Relaxed structures from a DFT study of the aqueous equilibrium [Ce(C2O4)(H2O)6]⁺ ⇌ [Ce(C2O4)(OH)(H2O)4] + H2O + H⁺; ligand, in any protonation state: oxalate

They can include metastable forms and fragments. Learned potentials proposed many of the starting structures.

A dissolved species (2 C, 1 Ce, 14 H and 11 O atoms, charge +1, doublet), relaxed in B3LYP-D4 in a continuum of water:
28
pbc="F F F"
Ce -0.144 0.034 0.131
O 0.744 -2.18 -0.378
C 1.297 -2.472 -1.49
O 1.763 -3.577 -1.801
C 1.37 -1.289 -2.524
O 0.88 -0.187 -2.114
O 1.883 -1.492 -3.634
O -0.27 2.268 -1.24
O -2.425 1.236 0.77
O -1.83 -1.694 1.173
O 2.391 0.72 0.25
O 0.927 -0.821 2.379
O -1.995 -0.485 -1.632
O 0.242 2.02 1.848
H 0.179 3.025 -0.832
H 0.199 2.114 -2.076
H -2.451 2.161 0.476
H -2.597 1.274 1.724
H -1.446 -2.584 1.138
H -2.022 -1.543 2.112
H 2.853 0.459 -0.562
H 2.855 0.258 0.967
H 0.828 -1.77 2.552
H 0.614 -0.38 3.184
H -2.852 -0.091 -1.404
H -1.793 -0.168 -2.526
H 1.143 2.38 1.805
H -0.342 2.781 1.704

A dissolved species (2 C, 1 Ce, 14 H and 11 O atoms, charge +1, doublet), relaxed in B3LYP-D4 in a continuum of water:
28
pbc="F F F"
Ce 0.076 0.12 -0.099
O -1.913 -0.394 1.272
C -1.819 -0.853 2.456
O -2.766 -1.16 3.196
C -0.349 -1.032 2.988
O -0.172 -1.487 4.127
O 0.566 -0.681 2.171
O -0.6 -2.387 -0.434
O 0.146 2.342 -1.542
O -0.631 2.241 1.294
O 2.269 -1.358 -0.113
O -2.052 0.245 -1.604
O 0.83 -0.554 -2.527
O 2.228 1.515 0.462
H -0.549 -2.708 -1.348
H -1.517 -2.542 -0.159
H 0.512 2.191 -2.428
H -0.729 2.732 -1.696
H -0.974 2.015 2.173
H 0.085 2.876 1.457
H 2.151 -2.179 -0.617
H 2.395 -1.648 0.805
H -1.92 0.317 -2.562
H -2.683 -0.482 -1.485
H 0.351 -0.108 -3.244
H 1.77 -0.416 -2.726
H 2.255 2.352 -0.03
H 3.04 1.045 0.212

A dissolved species (2 C, 1 Ce, 14 H and 11 O atoms, charge +1, doublet), relaxed in B3LYP-D4 in a continuum of water:
28
pbc="F F F"
Ce -0.128 -0.179 0.146
O 0.287 1.123 -1.886
C 1.147 2.063 -1.955
O 1.405 2.74 -2.961
C 1.924 2.351 -0.619
O 2.774 3.255 -0.601
O 1.603 1.604 0.36
O 2.277 -1.185 -0.217
O -0.209 -1.891 -1.832
O -2.15 -0.819 1.707
O -1.249 2.053 0.968
O 0.763 0.073 2.596
O 0.068 -2.608 1.163
O -2.453 0.164 -1.046
H 2.92 -0.465 -0.317
H 2.354 -1.712 -1.028
H -0.872 -2.594 -1.736
H -0.399 -1.479 -2.689
H -2.848 -0.145 1.716
H -1.893 -0.926 2.637
H -2.085 2.232 0.509
H -0.686 2.82 0.779
H 1.112 -0.745 2.983
H 1.516 0.684 2.562
H -0.713 -3.175 1.067
H 0.809 -3.134 0.823
H -2.948 -0.656 -1.203
H -2.326 0.552 -1.926

A dissolved species (2 C, 1 Ce, 8 H and 8 O atoms, charge +1, doublet), relaxed in B3LYP-D4 in a continuum of water:
19
pbc="F F F"
Ce 0.091 0.01 -0.344
O 1.565 -0.219 1.513
C 1.172 -0.633 2.66
O 1.88 -0.786 3.659
C -0.365 -0.958 2.739
O -0.848 -1.357 3.803
O -1 -0.771 1.643
O 1.449 1.738 -1.658
O 1.428 -1.688 -1.697
O -1.954 -1.128 -1.358
O -1.234 2.12 0.127
H 1.394 2.665 -1.371
H 1.344 1.76 -2.623
H 1.244 -1.778 -2.646
H 2.396 -1.663 -1.621
H -2.706 -1.293 -0.766
H -2.337 -0.756 -2.169
H -1.516 2.694 -0.604
H -2.004 2.043 0.714

A dissolved species with 12 outer waters (2 C, 1 Ce, 38 H and 23 O atoms, charge +1, doublet), relaxed in B3LYP-D4 in a continuum of water:
64
pbc="F F F"
Ce 0.422 1.223 -0.981
O -0.279 1.104 -3.332
C 0.098 1.958 -4.207
O -0.219 1.961 -5.401
C 1.048 3.081 -3.651
O 1.475 3.944 -4.43
O 1.302 3 -2.403
O 2.816 0.448 -0.871
O 0.214 -1.303 -1.488
O -2.627 -0.795 1.458
O -0.437 3.159 0.379
O 0.681 0.215 1.405
O 0.835 -2.426 0.989
O -2.083 0.639 -0.796
H 3.176 0.62 0.027
H 3.067 -0.488 -1.098
H 0.407 -1.79 -0.651
H -0.692 -1.537 -1.755
H -3.568 -0.733 1.683
H -2.168 -0.243 2.125
H -1.425 3.23 0.321
H -0.225 3.225 1.342
H 0.762 -0.769 1.32
H -0.005 0.387 2.088
H -0.023 -2.892 1.118
H 1.459 -3.095 0.629
H -2.296 0.082 -0.005
H -2.319 0.098 -1.586
O 2.161 -4.25 -0.554
H 2.559 -5.096 -0.301
H 1.254 -4.46 -0.892
O 1.761 -1.706 -3.777
H 1.468 -2.51 -4.231
H 1.137 -1.596 -3.024
O 2.757 3.278 3.322
H 3.075 3.14 4.227
H 3.022 2.463 2.827
O -3.711 2.3 2.768
H -2.924 1.763 3.008
H -4.463 1.694 2.852
O 3.544 -2.054 -1.676
H 3.117 -2.819 -1.234
H 3.07 -1.996 -2.537
O -1.727 -3.365 0.978
H -2.111 -2.477 1.176
H -2.096 -3.967 1.642
O -2.144 -0.836 -3.097
H -2.869 -0.893 -3.736
H -1.518 -0.153 -3.443
O 0.075 3.282 3.069
H 1.059 3.296 3.226
H -0.28 4.07 3.508
O -1.257 0.958 3.261
H -1.152 0.567 4.143
H -0.776 1.829 3.292
O -0.481 -4.587 -1.282
H -0.978 -4.133 -0.568
H -0.684 -4.083 -2.084
O -3.155 3.035 0.142
H -2.974 2.18 -0.304
H -3.42 2.781 1.058
O 3.236 1.011 1.845
H 3.732 0.339 2.337
H 2.297 0.691 1.833

A dissolved species with 12 outer waters (2 C, 1 Ce, 38 H and 23 O atoms, charge +1, doublet), relaxed in B3LYP-D4 in a continuum of water:
64
pbc="F F F"
Ce -0.101 -0.059 0.185
O 0.272 1.293 -1.888
C 1.038 2.308 -1.918
O 1.092 3.151 -2.83
C 1.949 2.468 -0.666
O 2.999 3.13 -0.752
O 1.537 1.865 0.373
O 2.423 -0.776 -0.349
O -0.103 -1.756 -1.872
O -2.14 -0.811 1.751
O -1.373 2.131 0.907
O 0.689 0.191 2.611
O 0.198 -2.544 1.111
O -2.445 0.079 -1.101
H 3.134 -0.126 -0.149
H 2.561 -1.07 -1.282
H -0.575 -2.581 -1.61
H -0.611 -1.365 -2.613
H -2.702 -0.062 2.072
H -1.792 -1.254 2.555
H -1.78 2.587 0.128
H -0.779 2.774 1.359
H 0.317 -0.509 3.183
H 1.674 0.103 2.696
H -0.271 -3.183 0.529
H 1.138 -2.827 1.174
H -2.986 -0.706 -0.871
H -2.255 0.003 -2.063
O -1.401 -3.844 -0.709
H -2.28 -3.446 -0.491
H -1.559 -4.762 -0.976
O -1.54 3.55 -3.622
H -1.633 4.49 -3.837
H -0.579 3.423 -3.444
O -0.621 -2.083 3.646
H -0.756 -2.764 4.321
H -0.292 -2.534 2.833
O 2.421 -1.73 -2.898
H 2.838 -2.6 -2.986
H 1.484 -1.91 -2.648
O -2.831 2.887 -1.248
H -2.372 3.135 -2.086
H -2.932 1.916 -1.294
O -3.448 1.447 2.52
H -2.755 1.856 1.944
H -4.288 1.612 2.066
O 4.432 1.001 0.486
H 5.351 0.897 0.197
H 4.139 1.875 0.147
O 2.919 -2.708 1.444
H 2.874 -2.073 0.683
H 3.539 -3.403 1.18
O -1.334 0.03 -3.603
H -0.704 0.685 -3.212
H -1.594 0.359 -4.475
O -3.506 -2.282 -0.031
H -4.413 -2.521 0.209
H -3.108 -1.843 0.765
O 3.383 -0.212 2.802
H 3.37 -1.143 2.499
H 3.801 0.274 2.059
O 0.555 3.63 2.221
H 0.599 3.331 3.142
H 1.134 3.01 1.725

A dissolved species with 12 outer waters (2 C, 1 Ce, 36 H and 22 O atoms, charge +1, doublet), relaxed in B3LYP-D4 in a continuum of water:
61
pbc="F F F"
Ce 0.448 -0.358 -0.278
O 2.336 -1.278 -1.621
C 2.359 -2.49 -2.029
O 3.225 -2.994 -2.756
C 1.16 -3.369 -1.526
O 1.09 -4.553 -1.89
O 0.342 -2.768 -0.76
O -2.167 -0.245 -0.259
O -0.251 -1.633 1.883
O 2.683 0.112 1.016
O 0.105 1.54 1.441
O 1.225 1.939 -1.239
O -0.397 -0.357 -2.658
H -2.483 0.286 -1.028
H -2.625 0.126 0.535
H -0.701 -2.509 1.754
H -0.82 -1.149 2.527
H 2.624 -0.384 1.868
H 2.718 1.046 1.272
H -0.662 2.155 1.397
H 0.312 1.412 2.393
H 1.819 1.97 -2.036
H 1.691 2.435 -0.547
H 0.228 -0.214 -3.414
H -1.181 0.215 -2.815
O -1.619 -3.944 1.506
H -2.208 -3.621 0.777
H -2.212 -4.122 2.252
O -1.24 3.318 -1.461
H -1.566 3.317 -0.534
H -0.362 2.879 -1.416
O -3.04 -2.847 -0.552
H -4.004 -2.838 -0.452
H -2.764 -1.901 -0.473
O 1.39 0.001 -4.662
H 1.965 0.723 -4.312
H 1.012 0.351 -5.483
O -2.128 3.139 1.176
H -2.726 2.417 1.489
H -2.254 3.882 1.785
O -3.359 0.851 1.938
H -2.843 0.482 2.7
H -4.294 0.69 2.133
O 0.713 0.971 4.094
H 1.33 0.208 3.996
H 1.105 1.568 4.748
O 4.559 0.21 -2.03
H 3.783 -0.383 -1.847
H 4.823 0.552 -1.163
O 2.908 1.866 -3.344
H 3.646 1.358 -2.91
H 3.3 2.672 -3.714
O -2.603 1.258 -2.495
H -3.388 1.48 -3.015
H -2.19 2.113 -2.193
O 2.059 -1.274 3.274
H 2.499 -2.019 3.71
H 1.252 -1.632 2.828
O -1.702 -0.223 3.784
H -2.011 -0.724 4.553
H -0.907 0.283 4.082

A dissolved species with 12 outer waters (2 C, 1 Ce, 36 H and 22 O atoms, charge +1, doublet), relaxed in B3LYP-D4 in a continuum of water:
61
pbc="F F F"
Ce 0.638 -0.248 0.171
O 2.838 0.22 -0.921
C 3.44 -0.643 -1.631
O 4.405 -0.416 -2.383
C 2.878 -2.102 -1.532
O 3.452 -3.017 -2.133
O 1.827 -2.216 -0.812
O -1.251 -1.71 -0.75
O -0.102 -1.866 2.016
O 2.335 -0.176 2.053
O -1.434 0.917 1.224
O 1.073 2.335 0.177
O 0.022 0.526 -2.2
H -0.967 -2.559 -1.149
H -1.823 -1.246 -1.391
H -1.055 -2.118 2.034
H 0.122 -1.52 2.909
H 1.956 -0.148 2.96
H 3.006 0.535 1.951
H -1.543 1.848 0.907
H -2.3 0.471 1.049
H 1.381 2.559 -0.732
H 0.236 2.84 0.272
H 0.474 1.371 -2.431
H -0.938 0.665 -2.284
O -0.022 -4.115 -1.306
H 0.099 -4.489 -2.191
H 0.775 -3.549 -1.133
O -3.744 -0.403 0.637
H -4.563 -0.129 1.075
H -3.495 -1.276 1.034
O -1.245 1.288 3.953
H -1.009 2.219 4.084
H -1.331 1.18 2.973
O -2.923 0.263 -1.921
H -3.556 -0.036 -2.592
H -3.348 0.07 -1.051
O -2.67 3.033 -2.096
H -2.784 2.053 -2.079
H -2.088 3.204 -2.853
O 4.19 1.619 1.038
H 3.789 1.255 0.216
H 3.882 2.537 1.077
O -2.755 -2.659 1.825
H -2.594 -3.474 1.278
H -3.199 -2.967 2.629
O -2.183 -4.828 0.287
H -1.966 -5.616 0.808
H -1.374 -4.636 -0.239
O 0.761 -0.489 4.263
H 0.049 0.203 4.289
H 0.911 -0.774 5.176
O 4.201 2.205 -3.2
H 4.817 2.763 -2.7
H 4.363 1.286 -2.87
O -1.452 3.451 0.271
H -1.847 4.194 0.751
H -1.911 3.397 -0.61
O 1.622 2.75 -2.503
H 1.37 3.59 -2.916
H 2.561 2.579 -2.778

A dissolved species (2 C, 1 Ce, 11 H and 10 O atoms, doublet), relaxed in B3LYP-D4 in a continuum of water:
24
pbc="F F F"
Ce 0.24 -0.164 -0.801
O 0.28 -2.044 0.8
C -0.314 -2.082 1.924
O -1.557 -2.075 2.075
C 0.592 -2.083 3.186
O 0.332 -2.903 4.092
O 1.526 -1.228 3.19
O -0.918 1.975 0.21
O 1.832 0.424 1.124
O 1.251 -1.367 -2.368
O -2.215 -0.882 -0.31
O 1.772 1.804 -1.567
O -0.995 0.887 -2.845
H 1.735 -1.255 -3.196
H -0.587 2.827 -0.117
H -1.752 1.455 -2.631
H -2.86 -0.167 -0.2
H 1.379 2.374 -2.246
H 1.829 1.33 1.468
H -2.165 -1.346 0.565
H 2.088 2.408 -0.876
H 1.715 -0.181 1.917
H -1.325 0.266 -3.515
H -1.883 2.028 0.122

A dissolved species (2 C, 1 Ce, 7 H and 8 O atoms, doublet), relaxed in B3LYP-D4 in a continuum of water:
18
pbc="F F F"
Ce 0.381 -0.244 0.263
O -1.231 1.477 0.871
C -2.488 1.256 0.896
O -3.368 2.084 1.167
C -2.908 -0.22 0.54
O -1.938 -1.001 0.259
O -4.109 -0.523 0.55
O 0.777 -2.523 -0.918
O 2.185 1.612 0.475
O 1.033 -0.921 2.243
O 0.646 0.549 -2.225
H 1.688 -2.793 -1.115
H 0.279 -2.688 -1.735
H 2.653 1.878 -0.332
H 2.876 1.489 1.145
H 1.503 -1.154 3.052
H 0.616 1.503 -2.4
H 1.403 0.22 -2.736

A dissolved species (2 C, 1 Ce, 9 H and 9 O atoms, doublet), relaxed in B3LYP-D4 in a continuum of water:
21
pbc="F F F"
Ce -0.177 0.943 0.377
O -1.06 -1.213 1.081
C -0.815 -2.348 0.552
O -1.197 -2.702 -0.584
C 0.074 -3.313 1.374
O -0.376 -4.45 1.627
O 1.206 -2.856 1.711
O 1.899 -0.389 0.998
O 1.667 1.958 -1.12
O -1.532 2.743 -0.899
O -0.636 2.108 2.171
O -1.169 -0.209 -1.76
H 2.6 -0.461 0.331
H -1.185 2.64 2.759
H -1.4 3.673 -0.653
H 2.413 1.398 -1.39
H -1.262 -1.16 -1.504
H -1.513 2.727 -1.87
H 1.662 -1.331 1.259
H -0.597 -0.199 -2.543
H 1.399 2.439 -1.919

A dissolved species (2 C, 1 Ce, 5 H and 7 O atoms, doublet), relaxed in B3LYP-D4 in a continuum of water:
15
pbc="F F F"
Ce 0.31 -0.327 -0.563
O -0.317 2.018 -0.715
C -0.266 2.797 0.296
O -0.594 3.99 0.313
C 0.268 2.129 1.618
O 0.357 2.812 2.645
O 0.572 0.892 1.509
O -1.768 -1.359 -1.702
O 2.314 -0.458 -1.473
O 0.488 -2.333 1.044
H -2.612 -1.289 -1.226
H -1.704 -2.289 -1.974
H 2.586 -0.985 -2.239
H -0.123 -2.37 1.798
H 0.491 -3.228 0.669

A dissolved species (2 C, 1 Ce, 9 H and 9 O atoms, doublet), relaxed in B3LYP-D4 in a continuum of water:
21
pbc="F F F"
Ce -0.972 0.096 0.285
O -0.186 1.334 -1.628
C 0.921 1.674 -2.171
O 1.033 2.319 -3.228
C 2.196 1.228 -1.429
O 2.604 1.972 -0.497
O 2.704 0.131 -1.784
O -2.241 -1.918 -0.699
O 0.834 -1.587 -0.638
O -0.522 -1.145 2.512
O 0.683 1.666 1.45
O -2.875 1.08 0.705
H -3.748 1.481 0.785
H 1.259 -2.158 0.02
H -1.778 -2.77 -0.729
H -1.192 -1.777 2.819
H 1.09 1.346 2.27
H 0.323 -1.618 2.575
H 1.431 1.866 0.834
H -3.132 -2.117 -0.368
H 1.568 -1.102 -1.084

A dissolved species (2 C, 1 Ce, 5 H and 7 O atoms, doublet), relaxed in B3LYP-D4 in a continuum of water:
15
pbc="F F F"
Ce 0.186 -0.004 -0.695
O -0.245 -1.364 1.276
C -1.399 -1.411 1.821
O -1.707 -2.072 2.822
C -2.499 -0.527 1.121
O -2.101 0.096 0.077
O -3.638 -0.488 1.6
O 0.47 2.465 -1.362
O 2.536 -0.109 0.34
O 0.079 -1.314 -2.466
H 0.657 3.109 -0.66
H 1.105 2.664 -2.07
H 3.211 0.532 0.067
H 2.613 -0.174 1.306
H 0.732 -1.403 -3.175

A dissolved species (2 C, 1 Ce, 3 H and 6 O atoms, doublet), relaxed in B3LYP-D4 in a continuum of water:
12
pbc="F F F"
Ce -0.903 -0.359 0.178
O 1.116 0.341 -0.892
C 2.142 0.732 -0.233
O 3.214 1.109 -0.716
C 1.965 0.711 1.332
O 0.824 0.297 1.735
O 2.901 1.082 2.049
O -2.332 -2.311 -0.698
O -2.166 1.386 -0.202
H -2.972 -2.139 -1.408
H -1.915 -3.158 -0.926
H -1.875 2.31 -0.22

A dissolved species (2 C, 1 Ce, 9 H and 9 O atoms, doublet), relaxed in B3LYP-D4 in a continuum of water:
21
pbc="F F F"
Ce -0.226 0.351 -0.152
O 2.226 0.586 -0.035
C 2.804 1.17 0.939
O 4.028 1.319 1.078
C 1.838 1.739 2.045
O 0.598 1.529 1.837
O 2.323 2.335 3.019
O 0.249 -2.237 0.213
O -2.291 -0.808 -1.327
O -1.85 -0.335 1.777
O 0.703 -0.517 -2.461
O -0.906 2.174 -1.242
H -1.845 0.245 2.555
H -2.585 -1.654 -0.954
H 0.568 -2.718 -0.566
H -1.131 2.399 -2.155
H 0.22 -1.262 -2.853
H -3.097 -0.274 -1.409
H -2.786 -0.46 1.555
H -0.469 -2.781 0.572
H 1.63 -0.801 -2.435
